Relaxed structures: Fm-3m BaO(100) on Fd-3m CoAl2O4(100)

2 cells of BaO(100) on 1 of CoAl2O4(100), with [010] along [011]; the film is strained by +3.4% and +3.4% in the plane and −1.9% along its normal. The learned potential PET-MAD placed the film on the substrate, for up to three pairs of terminations. DFT then relaxed up to 6 Å on each side of the interface, with the rest of the substrate held and the rest of the film rigid, and the same atoms of each slab alone.

The interface (18 Al, 14 Ba, 9 Co and 50 O atoms), relaxed in r2SCAN+rVV10:
91
Lattice="5.7049 0 0 0 5.7049 0 0 0 50.4" pbc="T T F"
O 1.255 5.503 6.772
O 4.094 4.053 7.291
Al 5.629 4.783 7.439
Co 2.711 5.496 7.931
O 5.605 1.723 8.947
Al 4.186 2.963 8.986
O 2.789 1.593 9.1
O 0.092 4.169 9.114
Al 1.335 2.791 9.336
O 2.704 4.104 9.35
Co 5.703 0.186 10.156
O 4.094 2.85 11.006
Al 2.879 1.41 11.145
O 1.567 2.779 11.145
Al 2.834 4.267 11.183
O 1.576 0.01 11.278
O 4.118 0 11.265
Co 5.632 2.852 12.188
O 2.852 1.263 13.066
O 2.852 4.442 13.066
Al 1.426 0 13.181
Al 4.279 0 13.181
O 0 1.263 13.297
O 0 4.442 13.297
Co 2.852 2.852 14.19
O 1.263 0 15.082
O 4.442 0 15.082
Al 0 1.426 15.198
Al 0 4.279 15.198
O 1.263 2.852 15.314
O 4.442 2.852 15.314
Co 2.852 0 16.207
O 0 1.59 17.099
O 0 4.115 17.099
Al 1.426 2.852 17.215
Al 4.279 2.852 17.215
O 2.852 1.59 17.331
O 2.852 4.115 17.331
Co 0 0 18.224
O 1.59 2.852 19.116
O 4.115 2.852 19.116
Al 2.852 1.426 19.232
Al 2.852 4.279 19.232
O 1.59 0 19.348
O 4.115 0 19.348
Co 0 2.854 20.202
O 2.85 1.282 21.158
O 2.85 4.423 21.158
Al 1.435 5.704 21.231
Al 4.248 0.002 21.256
O 5.677 1.257 21.301
O 5.673 4.452 21.3
Co 2.864 2.852 22.416
O 1.224 0.002 23.123
Al 0.037 1.457 23.126
Al 0.024 4.254 23.127
O 4.493 0.002 23.18
O 1.167 2.864 23.266
O 4.527 2.842 23.611
Co 2.775 0.013 24.341
O 2.802 1.487 25.448
Al 3.853 2.832 25.384
O 3.009 4.306 25.501
O 4.779 2.731 26.852
Ba 4.266 0.054 27.396
Ba 1.456 2.977 27.381
O 1.007 5.476 27.77
Ba 1.447 0.099 30.141
O 4.215 0.25 30.15
O 1.681 2.916 30.151
Ba 4.279 2.896 30.183
O 1.425 0.057 32.833
Ba 4.277 0.057 32.833
Ba 1.425 2.909 32.833
O 4.277 2.909 32.833
Ba 1.425 0.057 35.539
O 4.277 0.057 35.539
O 1.425 2.909 35.539
Ba 4.277 2.909 35.539
O 1.425 0.057 38.246
Ba 4.277 0.057 38.246
Ba 1.425 2.909 38.246
O 4.277 2.909 38.246
O 4.258 0.05 41.028
Ba 1.429 0.061 40.971
O 1.405 2.902 41.028
Ba 4.281 2.913 40.971
O 1.416 0.033 43.516
O 4.269 2.886 43.516
Ba 4.274 0.054 43.626
Ba 1.421 2.906 43.626

The strained slab of Fm-3m BaO(100) alone (14 Ba and 14 O atoms), relaxed in r2SCAN+rVV10:
28
Lattice="5.7049 0 0 0 5.7049 0 0 0 30.24" pbc="T T F"
Ba 4.318 0.091 7.05
Ba 1.381 2.945 7.049
O 4.38 2.74 7.163
O 1.314 5.591 7.164
O 4.265 0.052 9.64
O 1.433 2.904 9.64
Ba 1.432 0.085 9.703
Ba 4.271 2.936 9.702
O 1.427 0.06 12.418
Ba 4.28 0.06 12.418
Ba 1.427 2.912 12.418
O 4.28 2.912 12.418
Ba 1.427 0.06 15.125
O 4.28 0.06 15.125
O 1.427 2.912 15.125
Ba 4.28 2.912 15.125
O 1.427 0.06 17.832
Ba 4.28 0.06 17.832
Ba 1.427 2.912 17.832
O 4.28 2.912 17.832
Ba 1.431 0.064 20.557
O 4.26 0.053 20.613
O 1.408 2.906 20.613
Ba 4.284 2.916 20.557
O 1.419 0.036 23.101
O 4.271 2.889 23.101
Ba 4.276 0.057 23.212
Ba 1.424 2.909 23.212

The interface (18 Al, 14 Ba, 9 Co and 50 O atoms), relaxed in r2SCAN+rVV10:
91
Lattice="5.7049 0 0 0 5.7049 0 0 0 50.4" pbc="T T F"
O 1.215 5.287 6.792
O 4.208 3.502 7.282
Al 5.591 4.462 7.37
Co 2.369 5.655 8.181
Al 4.192 2.875 9.004
O 5.655 1.711 9.091
O 0.076 4.184 9.145
O 2.759 1.579 9.212
Al 1.321 2.836 9.431
O 2.737 4.114 9.369
Co 5.692 0.146 10.212
O 4.084 2.843 11.073
Al 2.868 1.418 11.233
O 1.577 2.819 11.218
Al 2.855 4.276 11.233
O 1.582 0.011 11.341
O 4.117 0.002 11.332
Co 5.626 2.852 12.249
O 2.852 1.263 13.13
O 2.852 4.442 13.13
Al 1.426 0 13.246
Al 4.279 0 13.246
O 0 1.263 13.362
O 0 4.442 13.362
Co 2.852 2.852 14.255
O 1.263 0 15.147
O 4.442 0 15.147
Al 0 1.426 15.263
Al 0 4.279 15.263
O 1.263 2.852 15.379
O 4.442 2.852 15.379
Co 2.852 0 16.272
O 0 1.59 17.164
O 0 4.115 17.164
Al 1.426 2.852 17.28
Al 4.279 2.852 17.28
O 2.852 1.59 17.396
O 2.852 4.115 17.396
Co 0 0 18.289
O 1.59 2.852 19.181
O 4.115 2.852 19.181
Al 2.852 1.426 19.297
Al 2.852 4.279 19.297
O 1.59 0 19.413
O 4.115 0 19.413
Co 0.002 2.771 20.295
O 2.848 1.275 21.221
O 2.844 4.428 21.21
Al 1.425 0.013 21.304
Al 4.266 0.006 21.309
O 5.703 4.432 21.314
O 5.693 1.23 21.478
Co 2.831 2.848 22.439
Al 0.012 4.156 23.096
O 1.243 5.609 23.248
O 4.431 5.593 23.192
O 1.188 2.824 23.413
Al 0.009 1.362 23.499
O 4.473 2.874 23.555
Co 2.838 5.17 24.219
O 5.386 1.307 25.275
Al 4.391 2.716 25.552
O 3.19 3.994 25.551
O 4.63 2.82 27.323
Ba 1.609 2.742 27.381
Ba 4.492 5.621 27.434
O 2.025 0.337 27.696
Ba 4.494 2.804 30.13
O 1.586 2.871 30.084
Ba 1.642 5.641 30.134
O 4.56 5.56 30.132
Ba 1.663 2.819 32.817
O 4.516 2.819 32.817
O 1.663 5.672 32.817
Ba 4.516 5.672 32.817
O 1.663 2.819 35.524
Ba 4.516 2.819 35.524
Ba 1.663 5.672 35.524
O 4.516 5.672 35.524
Ba 1.663 2.819 38.231
O 4.516 2.819 38.231
O 1.663 5.672 38.231
Ba 4.516 5.672 38.231
O 1.643 2.813 41.012
Ba 4.519 2.823 40.956
Ba 1.667 5.676 40.956
O 4.496 5.665 41.012
O 4.507 2.796 43.5
O 1.655 5.648 43.5
Ba 1.66 2.816 43.611
Ba 4.512 5.669 43.611
